Relaxed structures: Fm-3m TiN(100) on P4/nmm BaHfN2(001)

2 cells of TiN(100) on 1 of BaHfN2(001), with [010] along [100]; the film is strained by −2.6% and −2.6% in the plane and +1.1% along its normal. The learned potential PET-MAD placed the film on the substrate, for up to three pairs of terminations. DFT then relaxed up to 6 Å on each side of the interface, with the rest of the substrate held and the rest of the film rigid, and the same atoms of each slab alone.

The strained slab of Fm-3m TiN(100) alone (12 N and 12 Ti atoms), relaxed in r2SCAN+rVV10:
24
Lattice="4.1228 0 0 0 4.1228 0 0 0 24" pbc="T T F"
N 0.01 0.008 6.601
N 2.071 2.069 6.601
Ti 2.071 0.008 6.781
Ti 0.01 2.069 6.781
Ti 0.01 0.008 8.849
N 2.071 0.008 8.765
N 0.01 2.07 8.765
Ti 2.071 2.069 8.849
Ti 2.071 0.008 10.895
Ti 0.01 2.07 10.895
N 0.01 0.008 10.972
N 2.071 2.07 10.972
Ti 0.01 0.009 13.086
N 2.073 0.008 13.053
N 0.011 2.069 13.053
Ti 2.072 2.07 13.086
N 0.009 0.006 15.202
Ti 2.069 0.006 15.179
Ti 0.007 2.067 15.179
N 2.07 2.067 15.202
Ti 0.009 0.006 17.208
Ti 2.071 2.067 17.208
N 2.071 0.008 17.421
N 0.01 2.069 17.421
